Relaxed structures from a DFT study of NH3 adsorbed on Mo/N-terminated β-Mo2N(001)

They can include metastable forms and reference structures, such as a clean host or a free molecule. Learned potentials proposed many of the starting structures, and made any amorphous part.

A slab (H3Mo72N37), relaxed in rev-vdW-DF2 with the first 72 atoms held:
112
Lattice="12.0037 0 0 -3.0009 9.0027 0 0 0 25" pbc="T T F"
Mo 1.511 1.5 6
Mo 7.512 1.5 6
Mo -1.49 4.501 6
Mo 4.511 4.501 6
Mo 1.51 7.502 6
Mo 7.512 7.502 6
N 0.01 0 6.094
N 6.012 0 6.094
N 3.011 3.001 6.094
N 9.013 3.001 6.094
N 0.01 6.002 6.094
N 6.012 6.002 6.094
Mo 4.511 1.5 6.188
Mo 10.513 1.5 6.188
Mo 1.511 4.501 6.188
Mo 7.512 4.501 6.188
Mo -1.49 7.502 6.188
Mo 4.511 7.502 6.188
Mo 3.011 0 7.997
Mo 9.013 0 7.997
Mo 0.01 3.001 7.997
Mo 6.012 3.001 7.997
Mo 3.011 6.002 7.997
Mo 9.013 6.002 7.997
N 1.511 1.5 8.091
N 7.512 1.5 8.091
N -1.49 4.501 8.091
N 4.511 4.501 8.091
N 1.51 7.502 8.091
N 7.512 7.502 8.091
Mo 0.01 0 8.185
Mo 6.012 0 8.185
Mo 3.011 3.001 8.185
Mo 9.013 3.001 8.185
Mo 0.01 6.002 8.185
Mo 6.012 6.002 8.185
Mo 4.511 1.5 9.993
Mo 10.513 1.5 9.993
Mo 1.511 4.501 9.993
Mo 7.512 4.501 9.993
Mo -1.49 7.502 9.993
Mo 4.511 7.502 9.993
N 3.011 0 10.088
N 9.013 0 10.088
N 0.01 3.001 10.088
N 6.012 3.001 10.088
N 3.011 6.002 10.088
N 9.013 6.002 10.088
Mo 1.511 1.5 10.182
Mo 7.512 1.5 10.182
Mo -1.49 4.501 10.182
Mo 4.511 4.501 10.182
Mo 1.51 7.502 10.182
Mo 7.512 7.502 10.182
Mo 0.01 0 11.99
Mo 6.012 0 11.99
Mo 3.011 3.001 11.99
Mo 9.013 3.001 11.99
Mo 0.01 6.002 11.99
Mo 6.012 6.002 11.99
N 4.511 1.5 12.084
N 10.513 1.5 12.084
N 1.511 4.501 12.084
N 7.512 4.501 12.084
N -1.49 7.502 12.084
N 4.511 7.502 12.084
Mo 3.011 0 12.178
Mo 9.013 0 12.178
Mo 0.01 3.001 12.178
Mo 6.012 3.001 12.178
Mo 3.011 6.002 12.178
Mo 9.013 6.002 12.178
N 0.011 0 14.062
N 6.012 0.004 14.059
N 3.014 2.999 14.059
N 9.01 3.002 14.059
N 0.01 6.001 14.062
N 6.012 5.997 14.059
Mo 1.51 1.5 14.158
Mo 7.511 1.5 14.167
Mo -1.491 4.503 14.158
Mo 4.511 4.501 14.167
Mo 1.508 7.505 14.153
Mo 7.514 7.5 14.153
Mo 4.506 1.496 14.269
Mo 10.512 1.497 14.261
Mo 1.513 4.505 14.262
Mo 7.519 4.507 14.27
Mo -1.49 7.502 14.266
Mo 4.512 7.503 14.262
Mo 3.016 0.007 15.983
Mo 0.011 3.001 15.982
Mo 6.016 3.006 16.027
Mo 3.008 6.005 15.988
Mo 9.008 5.994 15.986
Mo 6.015 9.001 15.988
Mo 0.006 0.004 16.06
Mo 2.981 2.999 16.055
Mo 9.044 3.001 16.054
Mo 0.014 5.997 16.06
Mo 6.01 6.035 16.055
Mo 3.011 8.97 16.056
N 1.503 1.497 16.33
N 7.528 1.482 16.307
N -1.482 4.503 16.329
N 4.493 4.518 16.306
N 1.499 7.503 16.325
N 7.522 7.502 16.324
N 6.054 3.045 18.294
H 6.755 3.718 18.622
H 6.292 2.12 18.667
H 5.14 3.322 18.666

A slab (H3Mo72N37), relaxed in rev-vdW-DF2 with the first 72 atoms held:
112
Lattice="12.0037 0 0 -3.0009 9.0027 0 0 0 25" pbc="T T F"
Mo 1.511 1.5 6
Mo 7.512 1.5 6
Mo -1.49 4.501 6
Mo 4.511 4.501 6
Mo 1.51 7.502 6
Mo 7.512 7.502 6
N 0.01 0 6.094
N 6.012 0 6.094
N 3.011 3.001 6.094
N 9.013 3.001 6.094
N 0.01 6.002 6.094
N 6.012 6.002 6.094
Mo 4.511 1.5 6.188
Mo 10.513 1.5 6.188
Mo 1.511 4.501 6.188
Mo 7.512 4.501 6.188
Mo -1.49 7.502 6.188
Mo 4.511 7.502 6.188
Mo 3.011 0 7.997
Mo 9.013 0 7.997
Mo 0.01 3.001 7.997
Mo 6.012 3.001 7.997
Mo 3.011 6.002 7.997
Mo 9.013 6.002 7.997
N 1.511 1.5 8.091
N 7.512 1.5 8.091
N -1.49 4.501 8.091
N 4.511 4.501 8.091
N 1.51 7.502 8.091
N 7.512 7.502 8.091
Mo 0.01 0 8.185
Mo 6.012 0 8.185
Mo 3.011 3.001 8.185
Mo 9.013 3.001 8.185
Mo 0.01 6.002 8.185
Mo 6.012 6.002 8.185
Mo 4.511 1.5 9.993
Mo 10.513 1.5 9.993
Mo 1.511 4.501 9.993
Mo 7.512 4.501 9.993
Mo -1.49 7.502 9.993
Mo 4.511 7.502 9.993
N 3.011 0 10.088
N 9.013 0 10.088
N 0.01 3.001 10.088
N 6.012 3.001 10.088
N 3.011 6.002 10.088
N 9.013 6.002 10.088
Mo 1.511 1.5 10.182
Mo 7.512 1.5 10.182
Mo -1.49 4.501 10.182
Mo 4.511 4.501 10.182
Mo 1.51 7.502 10.182
Mo 7.512 7.502 10.182
Mo 0.01 0 11.99
Mo 6.012 0 11.99
Mo 3.011 3.001 11.99
Mo 9.013 3.001 11.99
Mo 0.01 6.002 11.99
Mo 6.012 6.002 11.99
N 4.511 1.5 12.084
N 10.513 1.5 12.084
N 1.511 4.501 12.084
N 7.512 4.501 12.084
N -1.49 7.502 12.084
N 4.511 7.502 12.084
Mo 3.011 0 12.178
Mo 9.013 0 12.178
Mo 0.01 3.001 12.178
Mo 6.012 3.001 12.178
Mo 3.011 6.002 12.178
Mo 9.013 6.002 12.178
N 0.01 6.002 14.019
N 6.012 -0.001 14.063
N 3.008 3.003 14.063
N 9.013 3.002 14.062
N 6.012 6.002 14.061
N -2.988 9.001 14.064
Mo 1.51 1.5 14.158
Mo 7.513 1.501 14.168
Mo -1.477 4.516 14.151
Mo 4.51 4.498 14.16
Mo 1.495 7.489 14.152
Mo 7.515 7.505 14.161
Mo 4.51 1.498 14.265
Mo 10.514 1.503 14.265
Mo 1.502 4.512 14.279
Mo 7.515 4.504 14.262
Mo -1.482 7.493 14.279
Mo 4.508 7.501 14.262
Mo 3.021 0.022 15.976
Mo 0.002 2.98 15.977
Mo 6.009 3.006 15.981
Mo 3.033 6.014 15.977
Mo 8.994 5.991 15.977
Mo 6.015 8.998 15.981
Mo 6.025 0.015 16.061
Mo 3.009 3.007 16.061
Mo 8.999 2.983 16.061
Mo 0.008 6.004 16.112
Mo 6.011 6.002 16.059
Mo -2.99 8.998 16.062
N 1.511 1.5 16.323
N 7.511 1.499 16.337
N 4.513 4.5 16.325
N 10.504 4.489 16.286
N 1.52 7.51 16.288
N 7.51 7.502 16.325
N -0.029 6.025 18.38
H -0.414 5.145 18.738
H -0.614 6.791 18.727
H 0.913 6.141 18.766

A slab (H3Mo72N37), relaxed in rev-vdW-DF2 with the first 72 atoms held:
112
Lattice="12.0037 0 0 -3.0009 9.0027 0 0 0 25" pbc="T T F"
Mo 1.511 1.5 6
Mo 7.512 1.5 6
Mo -1.49 4.501 6
Mo 4.511 4.501 6
Mo 1.51 7.502 6
Mo 7.512 7.502 6
N 0.01 0 6.094
N 6.012 0 6.094
N 3.011 3.001 6.094
N 9.013 3.001 6.094
N 0.01 6.002 6.094
N 6.012 6.002 6.094
Mo 4.511 1.5 6.188
Mo 10.513 1.5 6.188
Mo 1.511 4.501 6.188
Mo 7.512 4.501 6.188
Mo -1.49 7.502 6.188
Mo 4.511 7.502 6.188
Mo 3.011 0 7.997
Mo 9.013 0 7.997
Mo 0.01 3.001 7.997
Mo 6.012 3.001 7.997
Mo 3.011 6.002 7.997
Mo 9.013 6.002 7.997
N 1.511 1.5 8.091
N 7.512 1.5 8.091
N -1.49 4.501 8.091
N 4.511 4.501 8.091
N 1.51 7.502 8.091
N 7.512 7.502 8.091
Mo 0.01 0 8.185
Mo 6.012 0 8.185
Mo 3.011 3.001 8.185
Mo 9.013 3.001 8.185
Mo 0.01 6.002 8.185
Mo 6.012 6.002 8.185
Mo 4.511 1.5 9.993
Mo 10.513 1.5 9.993
Mo 1.511 4.501 9.993
Mo 7.512 4.501 9.993
Mo -1.49 7.502 9.993
Mo 4.511 7.502 9.993
N 3.011 0 10.088
N 9.013 0 10.088
N 0.01 3.001 10.088
N 6.012 3.001 10.088
N 3.011 6.002 10.088
N 9.013 6.002 10.088
Mo 1.511 1.5 10.182
Mo 7.512 1.5 10.182
Mo -1.49 4.501 10.182
Mo 4.511 4.501 10.182
Mo 1.51 7.502 10.182
Mo 7.512 7.502 10.182
Mo 0.01 0 11.99
Mo 6.012 0 11.99
Mo 3.011 3.001 11.99
Mo 9.013 3.001 11.99
Mo 0.01 6.002 11.99
Mo 6.012 6.002 11.99
N 4.511 1.5 12.084
N 10.513 1.5 12.084
N 1.511 4.501 12.084
N 7.512 4.501 12.084
N -1.49 7.502 12.084
N 4.511 7.502 12.084
Mo 3.011 0 12.178
Mo 9.013 0 12.178
Mo 0.01 3.001 12.178
Mo 6.012 3.001 12.178
Mo 3.011 6.002 12.178
Mo 9.013 6.002 12.178
N 9.013 3.001 14.019
N 0.008 0.002 14.063
N 6.012 0.001 14.062
Mo 7.526 1.514 14.149
N 3.011 3.001 14.061
N 0.01 6.001 14.063
N 6.015 6 14.064
Mo 1.508 1.498 14.161
Mo 4.514 4.504 14.161
Mo 10.498 4.487 14.154
Mo 1.511 7.503 14.168
Mo 7.512 7.503 14.158
Mo 4.515 1.503 14.262
Mo 10.505 1.511 14.279
Mo 1.508 4.5 14.262
Mo 7.521 4.491 14.279
Mo -1.491 7.5 14.265
Mo 4.513 7.505 14.265
Mo 3.008 0.005 15.981
Mo 0.032 3.014 15.977
Mo 5.993 2.99 15.977
Mo 3.014 5.997 15.981
Mo 9.023 6.025 15.976
Mo 6.004 8.983 15.976
Mo 0.008 0.006 16.061
Mo 3.011 3 16.059
Mo 9.013 3.001 16.112
Mo 0.022 6.017 16.062
Mo 6.013 5.996 16.062
Mo 2.995 8.984 16.061
N 1.512 1.5 16.325
N 7.502 1.489 16.283
N -1.482 4.51 16.29
N 4.509 4.501 16.325
N 1.509 7.5 16.337
N 7.512 7.502 16.323
N 8.991 2.984 18.38
H 8.314 2.287 18.709
H 9.909 2.739 18.763
H 8.718 3.896 18.76
